Relaxed point defects in GeSn2O6 (Pbcn)

Each is one defect in a periodic cell, named by the atoms that it adds and removes. Nearby atoms may have rearranged, and its site needn't be the most stable one. Unless it was free, the lattice is the bulk crystal's, which may come from another functional.

Ge in place of one O atom (Ge17O95Sn32, charge +2), loosely relaxed in r2SCAN:
144
Lattice="0 -11.1766 0 0 -5.5883 10.133 -13.8569 0 0" pbc="T T T"
O -10.536 -8.88 0.217
O -5.96 -8.758 0.215
O -10.314 -6.133 0.277
O -0.944 -6.104 0.322
O -10.489 -3.345 0.278
O -10.246 -0.573 0.309
O -5.957 -3.491 0.37
O -0.926 -0.586 0.37
O -5.75 -6.231 0.526
O -1.11 -3.486 0.518
O -5.768 -0.966 0.496
O -1.158 -9.092 0.594
Sn -9.345 -10.127 1.137
Sn -9.197 -4.638 1.15
Sn -11.628 -7.387 1.16
Ge -6.927 -7.442 1.207
Sn -11.598 -1.841 1.173
Ge -13.799 -10.358 1.266
Sn -6.279 -10.424 1.349
Sn -2.124 -7.325 1.343
Ge -13.81 -4.727 1.253
Ge -6.95 -2.174 1.259
Sn -4.632 -4.649 1.375
Sn -2.159 -1.878 1.355
Ge -3.749 -10.04 1.533
O -7.931 -11.844 1.954
O -12.653 -9.074 1.974
O -8.106 -6.31 1.996
O -12.663 -3.48 1.992
O -7.81 -9.098 2.077
O -12.795 -11.736 2.172
O -3.584 -6.257 2.245
O -12.843 -6.13 2.163
O -7.949 -3.413 2.213
O -3.322 -3.384 2.243
O -3.472 -11.777 2.253
O -10.273 -10.62 2.828
O -10.425 -7.866 2.773
O -10.288 -5.045 2.823
O -10.431 -2.227 2.809
O -0.922 -10.647 2.881
O -5.956 -7.846 2.898
O -0.994 -5.04 2.859
O -5.905 -2.287 2.886
O -1.117 -7.679 3.056
O -5.762 -4.927 3.079
O -1.11 -2.136 3.084
O -5.875 -10.541 3.329
Sn -9.128 -12.124 3.702
Sn -11.609 -9.341 3.712
Sn -9.184 -6.549 3.728
Sn -11.577 -3.753 3.71
Ge -13.825 -12.027 3.791
Sn -2.239 -9.358 3.819
Ge -13.829 -6.401 3.793
Ge -6.899 -3.66 3.839
Sn -4.657 -12.177 3.901
Sn -4.713 -6.554 3.929
Sn -2.214 -3.782 3.907
Ge -6.915 -9.161 3.97
O -12.661 -13.279 4.498
O -8.133 -10.423 4.542
O -12.66 -7.664 4.49
O -8.08 -4.9 4.544
O -7.888 -13.389 4.688
O -12.832 -10.616 4.702
O -3.364 -7.83 4.734
O -12.854 -5.008 4.686
O -3.339 -13.429 4.775
O -3.546 -10.638 4.772
O -7.911 -7.774 4.753
O -3.567 -5.03 4.777
O -10.272 -11.711 5.335
O -10.485 -8.906 5.346
O -0.962 -11.744 5.413
O -10.28 -6.132 5.387
O -0.971 -6.147 5.415
O -5.927 -3.35 5.446
O -10.472 -3.342 5.362
O -5.901 -8.889 5.509
O -5.729 -11.866 5.623
O -1.162 -9.075 5.555
O -1.155 -3.49 5.622
O -5.761 -6.249 5.66
Sn -11.598 -12.963 6.204
Sn -11.618 -7.405 6.235
Ge -6.919 -13.079 6.31
Ge -13.851 -10.319 6.298
Sn -9.187 -10.174 6.251
Ge -13.84 -4.746 6.317
Sn -9.171 -4.61 6.256
Sn -2.214 -12.987 6.415
Sn -4.647 -10.216 6.431
Ge -6.892 -7.501 6.422
Sn -2.222 -7.424 6.396
Sn -4.658 -4.591 6.452
O -12.695 -14.641 7.006
O -8.093 -11.84 7.034
O -12.699 -9.05 7.031
O -8.054 -6.24 7.118
O -7.926 -14.503 7.224
O -12.841 -11.712 7.215
O -12.822 -6.119 7.238
O -3.347 -14.495 7.34
O -3.523 -11.73 7.325
O -7.909 -8.925 7.255
O -3.345 -8.927 7.302
O -3.521 -6.125 7.307
O -10.514 -13.394 7.859
O -5.929 -13.355 7.92
O -10.308 -10.597 7.876
O -0.97 -10.599 7.931
O -10.481 -7.811 7.88
O -5.913 -7.8 8.022
O -10.198 -4.981 7.978
O -0.952 -5.017 7.951
O -1.142 -13.249 8.145
O -5.732 -10.494 8.14
O -1.142 -7.678 8.125
O -5.711 -4.847 8.211
Sn -11.652 -14.917 8.712
Sn -9.209 -12.125 8.738
Ge -6.94 -14.703 8.792
Ge -13.815 -11.983 8.826
Sn -11.618 -9.328 8.753
Sn -9.149 -6.598 8.791
Sn -2.162 -14.913 8.939
Sn -2.217 -9.358 8.942
Ge -6.911 -9.27 8.851
Ge -13.837 -6.427 8.856
Sn -4.639 -12.164 8.966
Sn -4.587 -6.541 8.97
O -12.713 -13.269 9.573
O -8.097 -10.512 9.575
O -12.666 -7.677 9.574
O -8 -13.368 9.746
O -12.837 -16.191 9.759
O -7.923 -16.06 9.762
O -12.83 -10.6 9.756
O -7.952 -7.904 9.787
O -3.365 -16.241 9.91
O -3.333 -13.452 9.925
O -3.508 -10.65 9.857
O -3.329 -7.851 9.858

Ge in place of one O atom (Ge17O95Sn32, charge +4), loosely relaxed in r2SCAN:
144
Lattice="0 -11.1766 0 0 -5.5883 10.133 -13.8569 0 0" pbc="T T T"
O -10.216 -5.959 0.103
O -10.483 -3.349 0.267
O -1.036 -0.705 0.319
O -10.296 -0.535 0.293
O -10.565 -8.945 0.442
O -5.945 -8.943 0.363
O -5.934 -3.332 0.361
O -0.909 -6.461 0.507
O -1.216 -3.598 0.549
O -5.77 -0.686 0.535
O -1.166 -9.146 0.56
O -5.741 -6.296 0.572
Sn -9.082 -4.536 1.131
Ge -0.094 -10.625 1.228
Sn -9.13 -10.226 1.186
Sn -11.575 -1.848 1.152
Sn -4.718 -10.233 1.349
Ge -6.928 -7.55 1.266
Sn -2.609 -7.292 1.318
Sn -11.139 -7.159 1.257
Ge -13.851 -4.727 1.27
Ge -6.919 -1.932 1.272
Ge -13.696 -8.025 1.359
Sn -4.746 -4.582 1.381
Sn -2.307 -1.903 1.378
O -8.159 -6.312 1.942
O -8.088 -11.864 2.003
O -12.661 -3.547 1.989
O -12.834 -6.335 2.102
O -12.83 -11.758 2.185
O -3.553 -11.733 2.239
O -7.918 -8.939 2.179
O -3.378 -8.942 2.211
O -7.913 -3.322 2.193
O -3.378 -3.381 2.286
O -3.621 -6.032 2.368
O -10.349 -5.149 2.696
O -10.331 -10.636 2.804
O -10.469 -2.274 2.813
O -0.986 -10.653 2.886
O -10.428 -7.875 2.938
O -5.938 -7.808 2.897
O -1.069 -7.717 2.868
O -0.934 -5.065 2.899
O -5.915 -2.236 2.882
O -5.758 -10.486 3.083
O -5.829 -4.907 3.09
O -1.133 -2.146 3.06
Sn -9.169 -12.16 3.717
Sn -11.563 -3.783 3.714
Ge -13.853 -12.076 3.835
Sn -11.544 -9.395 3.795
Ge -6.911 -9.222 3.798
Sn -9.092 -6.517 3.76
Ge -6.919 -3.608 3.813
Sn -4.672 -12.16 3.89
Sn -2.27 -9.391 3.868
Ge -13.85 -6.398 3.882
Sn -2.241 -3.793 3.93
Sn -4.756 -6.546 3.966
O -12.667 -13.302 4.534
O -8.099 -10.469 4.491
O -12.7 -7.72 4.487
O -8.119 -4.851 4.518
O -7.904 -13.398 4.702
O -12.871 -10.618 4.68
O -7.905 -7.822 4.725
O -3.286 -7.78 4.685
O -12.829 -5.038 4.721
O -3.326 -13.404 4.769
O -3.558 -10.629 4.767
O -3.586 -5.028 4.803
O -10.297 -6.115 5.349
O -10.29 -11.721 5.357
O -0.97 -11.745 5.438
O -10.476 -8.918 5.4
O -5.909 -8.918 5.417
O -0.996 -6.147 5.424
O -5.927 -3.351 5.428
O -10.477 -3.35 5.375
O -5.743 -11.87 5.606
O -1.155 -9.069 5.561
O -1.133 -3.485 5.629
O -5.797 -6.255 5.66
Sn -9.131 -10.182 6.219
Sn -11.594 -7.396 6.244
Ge -6.901 -13.137 6.312
Sn -11.583 -13.01 6.262
Ge -0.008 -10.32 6.322
Sn -9.164 -4.611 6.275
Sn -2.245 -12.983 6.433
Sn -4.693 -10.211 6.404
Ge -6.932 -7.54 6.355
Sn -2.262 -7.418 6.41
Ge -13.837 -4.724 6.37
Sn -4.694 -4.604 6.446
O -8.032 -11.838 6.99
O -12.701 -9.08 7.044
O -12.683 -14.655 7.126
O -8.101 -6.275 7.062
O -7.936 -14.5 7.25
O -7.905 -8.931 7.242
O -12.866 -6.162 7.226
O -3.359 -14.514 7.283
O -12.84 -11.738 7.253
O -3.551 -11.712 7.322
O -3.371 -8.943 7.277
O -3.554 -6.139 7.314
O -10.251 -10.611 7.847
O -10.507 -7.817 7.902
O -10.297 -5.025 7.918
O -10.531 -13.381 7.984
O -5.948 -13.404 7.954
O -1.008 -10.642 7.964
O -5.933 -7.803 7.968
O -0.983 -5.055 7.973
O -1.171 -7.742 8.115
O -1.14 -13.305 8.168
O -5.727 -10.446 8.153
O -5.757 -4.883 8.163
Sn -9.063 -12.129 8.678
Sn -11.595 -9.387 8.748
Sn -11.585 -14.962 8.842
Ge -13.846 -12.016 8.814
Sn -9.17 -6.568 8.781
Ge -13.855 -6.509 8.813
Sn -2.277 -14.98 8.908
Ge -6.93 -14.811 8.868
Sn -4.734 -12.12 8.929
Sn -2.293 -9.387 8.937
Ge -6.905 -9.191 8.858
Sn -4.676 -6.562 8.957
O -8.099 -16.067 9.582
O -8.01 -10.484 9.563
O -12.708 -7.739 9.593
O -12.887 -16.248 9.795
O -3.429 -13.461 9.759
O -7.94 -13.412 9.776
O -12.713 -13.281 9.791
O -12.912 -10.649 9.781
O -3.391 -7.881 9.839
O -7.931 -7.828 9.794
O -3.54 -16.23 9.858
O -3.507 -10.721 9.933

Ge in place of one O atom (Ge17O95Sn32, charge +6), loosely relaxed in r2SCAN:
144
Lattice="0 -11.1766 0 0 -5.5883 10.133 -13.8569 0 0" pbc="T T T"
O -10.241 -5.954 0.1
O -10.485 -3.363 0.269
O -1.101 -0.748 0.259
O -10.282 -0.523 0.292
O -5.944 -8.94 0.363
O -5.946 -3.331 0.365
O -10.644 -8.978 0.505
O -1.086 -6.375 0.454
O -1.272 -3.536 0.516
O -5.764 -0.69 0.535
O -0.973 -9.182 0.609
O -5.68 -6.334 0.6
Sn -9.075 -4.54 1.13
Sn -11.538 -1.839 1.137
Ge -0.142 -10.76 1.187
Sn -9.115 -10.231 1.197
Ge -0.083 -7.697 1.172
Sn -4.738 -10.238 1.345
Ge -6.926 -7.558 1.277
Sn -11.021 -7.163 1.324
Sn -2.846 -7.188 1.25
Ge -0.032 -4.554 1.253
Ge -6.925 -1.927 1.275
Sn -4.783 -4.557 1.409
Sn -2.369 -1.896 1.379
O -8.172 -6.325 1.946
O -8.082 -11.862 2.014
O -12.628 -3.535 1.992
O -3.344 -8.927 2.136
O -12.802 -6.566 2.092
O -12.822 -11.764 2.17
O -7.911 -8.942 2.186
O -7.921 -3.321 2.201
O -3.549 -11.702 2.251
O -3.389 -3.378 2.298
O -3.601 -5.943 2.456
O -10.377 -5.195 2.689
O -10.337 -10.673 2.798
O -0.996 -7.746 2.817
O -10.457 -2.288 2.812
O -0.949 -10.647 2.859
O -5.918 -7.815 2.894
O -0.858 -5.083 2.854
O -5.912 -2.244 2.879
O -10.382 -7.938 3.001
O -1.128 -2.152 3.028
O -5.752 -10.483 3.089
O -5.856 -4.915 3.103
Sn -9.156 -12.173 3.725
Sn -11.54 -3.784 3.733
Ge -13.849 -12.096 3.835
Sn -2.273 -9.391 3.821
Ge -6.905 -9.224 3.807
Sn -9.067 -6.515 3.79
Ge -6.928 -3.604 3.82
Sn -4.679 -12.164 3.895
Ge -13.801 -6.455 3.895
Sn -2.235 -3.813 3.925
Sn -11.403 -9.475 3.96
Sn -4.786 -6.54 3.996
O -12.658 -13.305 4.537
O -8.103 -10.466 4.494
O -12.643 -7.766 4.51
O -8.13 -4.836 4.527
O -3.279 -7.776 4.639
O -7.903 -13.398 4.715
O -12.873 -10.617 4.67
O -3.548 -10.624 4.747
O -7.875 -7.813 4.73
O -12.804 -5.064 4.707
O -3.313 -13.403 4.752
O -3.58 -5.029 4.824
O -10.317 -11.679 5.342
O -0.959 -11.741 5.43
O -5.905 -8.911 5.42
O -0.984 -6.156 5.395
O -10.294 -6.091 5.354
O -10.461 -3.33 5.389
O -5.928 -3.348 5.431
O -1.159 -9.053 5.512
O -10.378 -8.877 5.502
O -5.742 -11.871 5.612
O -1.117 -3.49 5.61
O -5.796 -6.245 5.69
Ge -6.897 -13.146 6.317
Sn -11.574 -13.01 6.273
Ge -0.017 -10.282 6.286
Sn -9.075 -10.209 6.257
Sn -11.562 -7.37 6.272
Sn -9.156 -4.605 6.294
Sn -2.249 -12.978 6.417
Sn -4.695 -10.209 6.382
Ge -6.928 -7.537 6.371
Sn -2.276 -7.411 6.379
Ge -13.828 -4.724 6.354
Sn -4.694 -4.59 6.457
O -8.036 -11.86 7.006
O -12.687 -9.081 7.034
O -12.685 -14.657 7.132
O -8.103 -6.274 7.066
O -12.827 -11.715 7.246
O -3.389 -8.93 7.246
O -12.867 -6.161 7.221
O -7.938 -14.497 7.265
O -3.341 -14.51 7.267
O -3.538 -11.694 7.319
O -7.899 -8.924 7.264
O -3.539 -6.126 7.318
O -10.247 -10.627 7.856
O -1.024 -10.614 7.928
O -10.522 -7.798 7.946
O -10.301 -5.025 7.93
O -10.567 -13.383 8.028
O -5.95 -13.413 7.952
O -5.935 -7.801 7.977
O -0.968 -5.064 7.967
O -5.721 -10.433 8.149
O -1.181 -7.761 8.078
O -1.132 -13.299 8.168
O -5.748 -4.875 8.175
Sn -9.069 -12.142 8.695
Ge -0.01 -11.967 8.736
Sn -11.586 -9.395 8.744
Ge -13.855 -6.555 8.777
Sn -9.153 -6.566 8.785
Sn -11.604 -14.989 8.853
Sn -2.269 -15.007 8.879
Ge -6.932 -14.815 8.875
Sn -4.765 -12.106 8.889
Sn -2.341 -9.381 8.902
Ge -6.907 -9.188 8.867
Sn -4.683 -6.555 8.946
O -8.1 -16.063 9.591
O -7.997 -10.5 9.573
O -12.73 -7.772 9.607
O -3.437 -13.492 9.685
O -12.879 -16.303 9.812
O -7.946 -13.418 9.793
O -12.976 -10.653 9.809
O -3.434 -7.9 9.833
O -7.936 -7.832 9.806
O -3.515 -16.231 9.871
O -12.768 -13.279 9.87
O -3.509 -10.756 9.968

Ge in place of one O atom (Ge17O95Sn32, charge +3, atomic moments summing to 0.8 μB), loosely relaxed in r2SCAN:
144
Lattice="0 -11.1766 0 0 -5.5883 10.133 -13.8569 0 0" pbc="T T T"
O -10.547 -8.851 0.197
O -5.914 -8.853 0.288
O -10.301 -6.143 0.269
O -0.937 -6.096 0.315
O -10.481 -3.344 0.285
O -10.261 -0.568 0.313
O -5.94 -3.496 0.361
O -0.948 -0.575 0.367
O -5.734 -6.258 0.522
O -1.107 -3.484 0.515
O -5.738 -0.954 0.537
O -1.243 -9.124 0.633
Sn -9.426 -10.106 1.155
Ge -6.906 -7.452 1.229
Sn -11.637 -7.373 1.157
Ge -13.804 -4.722 1.249
Sn -9.195 -4.65 1.15
Sn -11.606 -1.846 1.177
Sn -6.454 -10.484 1.319
Ge -13.811 -10.357 1.269
Sn -2.129 -7.287 1.338
Ge -6.938 -2.208 1.262
Sn -4.63 -4.659 1.378
Sn -2.162 -1.888 1.351
Ge -3.668 -10.011 1.52
O -7.954 -11.877 1.953
O -12.663 -9.073 1.968
O -8.104 -6.319 1.997
O -12.667 -3.48 2
O -7.855 -9.093 2.089
O -3.494 -11.761 2.203
O -12.816 -11.738 2.171
O -12.857 -6.133 2.165
O -7.944 -3.431 2.215
O -3.328 -3.382 2.243
O -3.59 -6.261 2.253
O -10.432 -7.873 2.763
O -10.293 -5.054 2.82
O -1.009 -5.051 2.85
O -10.437 -2.232 2.809
O -10.292 -10.632 2.852
O -0.949 -10.642 2.883
O -5.962 -7.834 2.902
O -5.908 -2.289 2.889
O -1.133 -7.692 3.051
O -5.758 -4.93 3.083
O -1.119 -2.131 3.085
O -5.8 -10.483 3.202
Sn -9.138 -12.142 3.711
Sn -11.621 -9.331 3.716
Sn -9.188 -6.553 3.729
Sn -11.573 -3.758 3.714
Ge -13.826 -12.03 3.796
Ge -13.835 -6.399 3.795
Ge -6.901 -3.669 3.845
Sn -4.648 -12.168 3.87
Sn -2.189 -9.352 3.887
Sn -4.709 -6.558 3.939
Sn -2.219 -3.782 3.906
Ge -6.905 -9.156 3.952
O -12.659 -13.275 4.501
O -8.096 -10.443 4.525
O -12.669 -7.661 4.494
O -8.078 -4.908 4.552
O -7.886 -13.396 4.689
O -12.843 -10.609 4.698
O -3.553 -10.617 4.741
O -3.346 -7.832 4.737
O -12.862 -5.004 4.683
O -3.339 -13.417 4.762
O -7.911 -7.782 4.752
O -3.566 -5.032 4.783
O -10.264 -11.707 5.341
O -10.48 -8.904 5.342
O -0.97 -11.725 5.41
O -10.281 -6.129 5.389
O -0.978 -6.141 5.413
O -10.465 -3.341 5.363
O -5.921 -3.347 5.447
O -5.893 -8.892 5.489
O -5.731 -11.853 5.587
O -1.135 -9.055 5.594
O -1.157 -3.485 5.619
O -5.756 -6.253 5.667
Sn -11.589 -12.965 6.205
Sn -9.175 -10.174 6.242
Sn -11.615 -7.402 6.24
Ge -6.908 -13.08 6.306
Ge -13.832 -10.321 6.314
Ge -13.841 -4.742 6.314
Sn -9.167 -4.61 6.266
Sn -2.211 -12.983 6.406
Sn -4.642 -10.211 6.418
Ge -6.898 -7.503 6.417
Sn -2.226 -7.401 6.415
Sn -4.66 -4.587 6.453
O -12.698 -14.634 7
O -8.075 -11.843 7.033
O -12.682 -9.054 7.038
O -8.054 -6.243 7.128
O -7.913 -14.502 7.235
O -12.835 -11.716 7.215
O -7.9 -8.931 7.248
O -12.825 -6.114 7.24
O -3.355 -14.483 7.331
O -3.517 -11.72 7.308
O -3.343 -8.921 7.296
O -3.523 -6.11 7.32
O -10.509 -13.392 7.862
O -5.906 -13.36 7.927
O -10.287 -10.599 7.876
O -0.96 -10.597 7.935
O -10.477 -7.813 7.882
O -5.911 -7.804 8.018
O -10.194 -4.977 7.989
O -0.958 -5.013 7.951
O -1.145 -13.246 8.144
O -5.723 -10.496 8.131
O -1.141 -7.674 8.132
O -5.722 -4.86 8.211
Sn -11.661 -14.916 8.702
Sn -9.187 -12.135 8.738
Ge -6.912 -14.706 8.796
Ge -13.812 -11.981 8.824
Sn -11.599 -9.333 8.757
Ge -6.907 -9.276 8.843
Sn -9.159 -6.602 8.799
Sn -2.176 -14.906 8.924
Sn -2.214 -9.356 8.937
Ge -13.836 -6.424 8.859
Sn -4.623 -12.151 8.957
Sn -4.597 -6.549 8.972
O -12.732 -13.278 9.578
O -8.083 -10.517 9.578
O -12.666 -7.674 9.576
O -12.853 -16.179 9.762
O -7.943 -16.054 9.789
O -7.94 -13.377 9.754
O -12.817 -10.604 9.759
O -7.933 -7.897 9.787
O -3.427 -16.209 9.9
O -3.327 -13.438 9.921
O -3.495 -10.651 9.864
O -3.328 -7.847 9.85

Ge in place of one O atom (Ge17O95Sn32, charge +5, atomic moments summing to 0.7 μB), loosely relaxed in r2SCAN:
144
Lattice="0 -11.1766 0 0 -5.5883 10.133 -13.8569 0 0" pbc="T T T"
O -10.227 -5.954 0.1
O -10.485 -3.354 0.266
O -1.068 -0.736 0.289
O -10.293 -0.529 0.292
O -5.944 -8.943 0.365
O -5.941 -3.332 0.365
O -10.605 -8.958 0.476
O -0.973 -6.444 0.484
O -1.237 -3.585 0.538
O -5.767 -0.69 0.536
O -1.089 -9.169 0.569
O -5.722 -6.309 0.584
Sn -9.08 -4.534 1.132
Sn -11.561 -1.845 1.145
Ge -0.13 -10.691 1.2
Sn -9.125 -10.228 1.19
Ge -13.799 -7.853 1.246
Sn -4.726 -10.239 1.347
Ge -6.928 -7.555 1.271
Sn -2.698 -7.254 1.311
Sn -11.085 -7.155 1.296
Ge -0.002 -4.669 1.264
Ge -6.923 -1.931 1.275
Sn -4.764 -4.574 1.391
Sn -2.335 -1.91 1.378
O -8.169 -6.321 1.942
O -8.087 -11.863 2.007
O -12.648 -3.543 1.99
O -12.826 -6.388 2.076
O -12.831 -11.758 2.173
O -3.549 -11.724 2.245
O -7.915 -8.941 2.184
O -3.364 -8.945 2.185
O -7.917 -3.322 2.199
O -3.386 -3.384 2.295
O -3.623 -5.994 2.408
O -10.36 -5.171 2.692
O -10.332 -10.655 2.803
O -1.045 -7.721 2.831
O -10.464 -2.28 2.812
O -0.961 -10.638 2.87
O -5.931 -7.811 2.897
O -0.909 -5.069 2.886
O -5.915 -2.238 2.883
O -10.41 -7.903 2.972
O -1.133 -2.145 3.046
O -5.754 -10.486 3.086
O -5.842 -4.911 3.097
Sn -9.161 -12.168 3.721
Sn -11.551 -3.785 3.719
Ge -13.849 -12.085 3.832
Ge -6.907 -9.224 3.803
Sn -9.078 -6.515 3.775
Ge -6.923 -3.605 3.818
Sn -4.675 -12.162 3.893
Sn -11.479 -9.432 3.869
Sn -2.275 -9.397 3.852
Ge -13.833 -6.415 3.886
Sn -2.239 -3.801 3.932
Sn -4.773 -6.543 3.983
O -12.661 -13.303 4.534
O -8.1 -10.469 4.493
O -12.675 -7.735 4.483
O -8.122 -4.845 4.524
O -7.903 -13.398 4.711
O -12.871 -10.618 4.674
O -7.892 -7.818 4.729
O -3.278 -7.774 4.66
O -12.818 -5.047 4.716
O -3.322 -13.405 4.763
O -3.555 -10.63 4.764
O -3.586 -5.028 4.814
O -10.3 -11.704 5.35
O -0.968 -11.739 5.427
O -10.432 -8.901 5.447
O -5.906 -8.914 5.42
O -0.99 -6.152 5.414
O -10.294 -6.104 5.352
O -5.927 -3.35 5.431
O -10.47 -3.343 5.38
O -1.153 -9.059 5.535
O -5.743 -11.871 5.611
O -1.126 -3.485 5.624
O -5.797 -6.25 5.677
Sn -9.105 -10.198 6.238
Ge -6.898 -13.141 6.317
Sn -11.575 -13.011 6.268
Ge -0.011 -10.302 6.302
Sn -11.581 -7.381 6.254
Sn -9.159 -4.608 6.285
Sn -2.247 -12.977 6.424
Sn -4.696 -10.212 6.4
Ge -6.93 -7.54 6.365
Sn -2.27 -7.416 6.397
Ge -13.833 -4.722 6.365
Sn -4.693 -4.596 6.454
O -8.032 -11.847 6.999
O -12.695 -9.076 7.033
O -12.683 -14.655 7.131
O -8.102 -6.275 7.065
O -12.835 -11.726 7.24
O -12.865 -6.159 7.226
O -7.936 -14.499 7.258
O -3.353 -14.508 7.28
O -3.547 -11.706 7.325
O -7.902 -8.93 7.253
O -3.378 -8.94 7.263
O -3.547 -6.133 7.317
O -10.25 -10.618 7.851
O -1.018 -10.631 7.94
O -10.512 -7.809 7.917
O -10.297 -5.026 7.923
O -10.546 -13.381 8.005
O -5.948 -13.407 7.958
O -5.933 -7.804 7.974
O -0.978 -5.06 7.968
O -1.174 -7.754 8.097
O -1.137 -13.3 8.165
O -5.723 -10.444 8.158
O -5.753 -4.881 8.17
Sn -9.065 -12.135 8.686
Sn -11.591 -9.389 8.743
Sn -11.587 -14.975 8.849
Ge -13.853 -11.989 8.769
Sn -9.163 -6.569 8.784
Ge -0.001 -6.531 8.794
Sn -2.274 -14.992 8.896
Ge -6.931 -14.813 8.874
Sn -4.742 -12.119 8.921
Sn -2.313 -9.388 8.923
Ge -6.905 -9.192 8.864
Sn -4.677 -6.56 8.954
O -8.1 -16.067 9.586
O -8.006 -10.492 9.569
O -12.715 -7.749 9.595
O -3.423 -13.474 9.741
O -12.89 -16.262 9.805
O -7.947 -13.418 9.787
O -12.729 -13.272 9.809
O -12.941 -10.644 9.779
O -3.41 -7.894 9.835
O -7.934 -7.831 9.801
O -3.529 -16.231 9.863
O -3.504 -10.739 9.952

Sn in place of one O atom (Ge16O95Sn33, charge +2), loosely relaxed in r2SCAN:
144
Lattice="0 -11.1766 0 0 -5.5883 10.133 -13.8569 0 0" pbc="T T T"
O -10.547 -8.874 0.214
O -5.981 -8.762 0.203
O -10.32 -6.132 0.275
O -0.934 -6.087 0.317
O -10.485 -3.342 0.286
O -10.255 -0.568 0.308
O -5.96 -3.515 0.368
O -0.93 -0.586 0.379
O -5.746 -6.246 0.531
O -1.106 -3.482 0.519
O -5.776 -0.996 0.481
O -1.194 -9.107 0.612
Sn -9.375 -10.117 1.141
Sn -9.197 -4.645 1.148
Ge -6.937 -7.451 1.202
Sn -11.631 -7.383 1.161
Sn -11.597 -1.838 1.179
Sn -6.352 -10.47 1.329
Ge -13.802 -10.361 1.271
Ge -13.8 -4.713 1.254
Ge -6.949 -2.202 1.255
Sn -2.085 -7.279 1.362
Sn -4.634 -4.66 1.379
Sn -2.171 -1.88 1.359
Sn -3.77 -9.861 1.531
O -7.944 -11.864 1.946
O -12.659 -9.073 1.977
O -8.109 -6.316 1.996
O -12.657 -3.474 2
O -7.825 -9.1 2.075
O -12.797 -11.734 2.176
O -12.837 -6.12 2.164
O -7.954 -3.426 2.216
O -3.316 -3.405 2.241
O -3.478 -11.809 2.272
O -3.583 -6.266 2.256
O -10.282 -10.623 2.832
O -10.423 -7.87 2.77
O -10.287 -5.049 2.824
O -10.426 -2.225 2.811
O -0.925 -10.643 2.89
O -5.951 -7.854 2.897
O -0.992 -5.042 2.856
O -5.908 -2.301 2.884
O -1.089 -7.669 3.07
O -5.765 -4.936 3.079
O -1.107 -2.14 3.085
O -5.885 -10.554 3.325
Sn -9.128 -12.122 3.704
Sn -11.611 -9.336 3.716
Sn -9.182 -6.552 3.73
Sn -11.566 -3.75 3.711
Ge -13.826 -12.031 3.793
Ge -13.813 -6.39 3.801
Ge -6.899 -3.666 3.84
Sn -4.656 -12.184 3.899
Sn -2.181 -9.336 3.895
Sn -4.716 -6.553 3.943
Sn -2.212 -3.782 3.909
Ge -6.91 -9.167 3.972
O -12.657 -13.277 4.5
O -8.136 -10.423 4.539
O -12.65 -7.656 4.497
O -8.081 -4.903 4.545
O -7.888 -13.389 4.684
O -12.832 -10.614 4.706
O -12.846 -5 4.687
O -3.339 -13.432 4.778
O -3.539 -10.63 4.776
O -7.909 -7.78 4.753
O -3.349 -7.817 4.752
O -3.571 -5.024 4.778
O -10.273 -11.711 5.336
O -10.483 -8.904 5.348
O -0.959 -11.733 5.418
O -10.279 -6.133 5.386
O -0.964 -6.14 5.418
O -10.467 -3.344 5.365
O -5.93 -3.347 5.445
O -5.895 -8.888 5.508
O -5.721 -11.867 5.621
O -1.128 -9.056 5.596
O -1.152 -3.488 5.624
O -5.77 -6.245 5.659
Sn -11.594 -12.967 6.203
Sn -9.188 -10.174 6.25
Sn -11.61 -7.404 6.243
Ge -6.92 -13.072 6.304
Ge -13.831 -10.321 6.314
Ge -13.834 -4.745 6.317
Sn -9.17 -4.616 6.257
Sn -2.215 -12.981 6.41
Sn -4.644 -10.216 6.435
Ge -6.893 -7.502 6.423
Sn -2.215 -7.406 6.414
Sn -4.665 -4.584 6.453
O -12.697 -14.636 7.008
O -8.095 -11.839 7.031
O -12.686 -9.05 7.042
O -8.058 -6.244 7.121
O -7.935 -14.496 7.217
O -12.833 -11.715 7.219
O -12.814 -6.117 7.242
O -3.353 -14.481 7.334
O -3.518 -11.73 7.334
O -7.906 -8.929 7.251
O -3.335 -8.93 7.302
O -3.54 -6.132 7.281
O -10.52 -13.394 7.861
O -5.932 -13.352 7.914
O -10.309 -10.595 7.876
O -0.961 -10.599 7.938
O -10.473 -7.81 7.886
O -0.946 -5.022 7.942
O -5.913 -7.81 8.018
O -10.199 -4.981 7.98
O -1.147 -13.242 8.148
O -5.727 -10.5 8.14
O -1.141 -7.676 8.137
O -5.732 -4.848 8.2
Sn -11.656 -14.918 8.71
Sn -9.213 -12.124 8.734
Ge -6.949 -14.7 8.779
Ge -13.807 -11.981 8.826
Sn -11.609 -9.323 8.762
Ge -6.913 -9.279 8.847
Sn -9.145 -6.595 8.799
Sn -2.153 -14.916 8.913
Sn -2.217 -9.362 8.948
Ge -13.835 -6.427 8.862
Sn -4.642 -12.171 8.968
Sn -4.587 -6.546 8.956
O -12.724 -13.273 9.58
O -8.098 -10.519 9.574
O -12.663 -7.672 9.581
O -8.016 -13.373 9.741
O -3.362 -16.263 9.802
O -12.845 -16.186 9.761
O -7.941 -16.061 9.767
O -12.822 -10.597 9.759
O -7.957 -7.917 9.783
O -3.501 -10.667 9.864
O -3.337 -7.864 9.858
O -3.33 -13.464 9.96
